Relaxed surfaces of CoNi4Cu11 (R3m)

Miller indices refer to the conventional cell with roughly a = 5.0 Å, c = 24.7 Å. A slab's termination, or an adsorbate's site, needn't be the most stable one. Unless it was free, the lattice is the bulk crystal's, which may come from another functional.

A (0001) slab (1 Co, 11 Cu and 4 Ni atoms, net moment 3.1 μB), relaxed in RPBE with the first 8 atoms held:
16
Lattice="5.1189 0 0 -2.5595 4.4331 0 0 0 20.4485" pbc="T T F"
Cu 0 0 5.85
Cu -1.278 2.218 5.834
Cu 1.278 2.218 5.834
Cu 0 4.431 5.834
Ni 1.286 0.742 7.919
Ni 3.833 0.742 7.919
Ni 2.559 2.949 7.919
Co 0 2.955 7.902
Cu 0 1.475 9.995
Ni 2.559 1.478 9.987
Cu -1.282 3.695 9.995
Cu 1.282 3.695 9.995
Cu 0 0 12.124
Cu 2.559 0.005 12.083
Cu 1.284 2.214 12.083
Cu 3.835 2.214 12.083

A (0001) slab with H added as an adsorbate (1 Co, 11 Cu, 1 H and 4 Ni atoms, net moment 2.8 μB), relaxed in RPBE with the first 8 atoms held:
17
Lattice="5.1189 0 0 -2.5595 4.4331 0 0 0 20.4485" pbc="T T F"
Cu 0 0 5.825
Cu 2.559 0.005 5.864
Cu 1.284 2.214 5.864
Cu 3.835 2.214 5.864
Cu 0 1.476 7.953
Ni 2.559 1.478 7.96
Cu -1.281 3.695 7.953
Cu 1.281 3.695 7.953
Ni 1.29 0.745 10.01
Ni 3.829 0.745 10.01
Ni 2.559 2.943 10.01
Co 0 2.955 10.131
Cu 0 0 12.041
Cu 2.559 0.015 12.164
Cu 1.293 2.209 12.164
Cu 3.826 2.209 12.164
H 2.559 1.478 13.134

A (0001) slab with H added as an adsorbate (1 Co, 11 Cu, 1 H and 4 Ni atoms, net moment 2.8 μB), relaxed in RPBE with the first 8 atoms held:
17
Lattice="5.1189 0 0 -2.5595 4.4331 0 0 0 20.4485" pbc="T T F"
Cu 0 0 5.85
Cu -1.278 2.218 5.834
Cu 1.278 2.218 5.834
Cu 0 4.431 5.834
Ni 1.286 0.742 7.919
Ni 3.833 0.742 7.919
Ni 2.559 2.949 7.919
Co 0 2.955 7.902
Cu 0 1.477 9.974
Cu -1.28 3.695 9.974
Cu 1.28 3.695 9.974
Ni 2.559 1.478 10.072
Cu 0 0 12.063
Cu -1.274 2.22 12.134
Cu 1.274 2.22 12.134
Cu 0 4.427 12.134
H 0 2.955 13.092

A (0001) slab with H added as an adsorbate (1 Co, 11 Cu, 1 H and 4 Ni atoms, net moment 2.8 μB), relaxed in RPBE with the first 8 atoms held:
17
Lattice="5.1189 0 0 -2.5595 4.4331 0 0 0 20.4485" pbc="T T F"
Cu 0 0 5.825
Cu 2.559 0.005 5.864
Cu 1.284 2.214 5.864
Cu 3.835 2.214 5.864
Cu 0 1.476 7.953
Ni 2.559 1.478 7.96
Cu -1.281 3.695 7.953
Cu 1.281 3.695 7.953
Ni 1.282 0.747 10.044
Ni 3.837 0.747 10.044
Ni 2.559 2.943 9.985
Co 0 2.944 10.073
Cu 1.291 2.214 12.143
Cu 3.828 2.214 12.143
Cu 0 4.43 12.103
Cu 2.559 4.407 12.13
H 2.559 2.914 13.11

A (0001) slab with S added as an adsorbate (1 Co, 11 Cu, 4 Ni and 1 S atoms, net moment 3.1 μB), relaxed in RPBE with the first 8 atoms held:
17
Lattice="5.1189 0 0 -2.5595 4.4331 0 0 0 20.4485" pbc="T T F"
Cu 0 0 5.85
Cu -1.278 2.218 5.834
Cu 1.278 2.218 5.834
Cu 0 4.431 5.834
Ni 1.286 0.742 7.919
Ni 3.833 0.742 7.919
Ni 2.559 2.949 7.919
Co 0 2.955 7.902
Cu 0 1.473 9.987
Ni 2.559 1.478 10.039
Cu -1.284 3.696 9.987
Cu 1.283 3.696 9.987
Cu 2.559 0.036 12.122
Cu 5.118 0 12.09
Cu 1.31 2.198 12.122
Cu 3.807 2.198 12.122
S -0.001 2.955 13.767

A (0001) slab with S added as an adsorbate (1 Co, 11 Cu, 4 Ni and 1 S atoms, net moment 3.2 μB), relaxed in RPBE with the first 8 atoms held:
17
Lattice="5.1189 0 0 -2.5595 4.4331 0 0 0 20.4485" pbc="T T F"
Cu 0 0 5.825
Cu 2.559 0.005 5.864
Cu 1.284 2.214 5.864
Cu 3.835 2.214 5.864
Cu 0 1.476 7.953
Ni 2.559 1.478 7.96
Cu -1.281 3.695 7.953
Cu 1.281 3.695 7.953
Ni 1.291 0.745 10.009
Ni 3.828 0.745 10.009
Ni 2.559 2.943 10.009
Co 0 2.955 10.116
Cu 0 0 12.054
Cu -1.262 2.227 12.158
Cu 1.262 2.227 12.158
Cu 0 4.413 12.158
S 2.559 1.478 13.819

A (0001) slab with S added as an adsorbate (1 Co, 11 Cu, 4 Ni and 1 S atoms, net moment 2.8 μB), relaxed in RPBE with the first 8 atoms held:
17
Lattice="5.1189 0 0 -2.5595 4.4331 0 0 0 20.4485" pbc="T T F"
Cu 0 0 5.825
Cu 2.559 0.005 5.864
Cu 1.284 2.214 5.864
Cu 3.835 2.214 5.864
Cu 0 1.476 7.953
Ni 2.559 1.478 7.96
Cu -1.281 3.695 7.953
Cu 1.281 3.695 7.953
Ni 1.295 0.748 10.036
Ni 3.823 0.748 10.036
Ni 2.559 2.937 10.036
Co 0 2.955 10.023
Cu 0 0 12.086
Cu 2.559 0.019 12.147
Cu 1.296 2.207 12.147
Cu 3.823 2.207 12.147
S 0 2.955 13.81
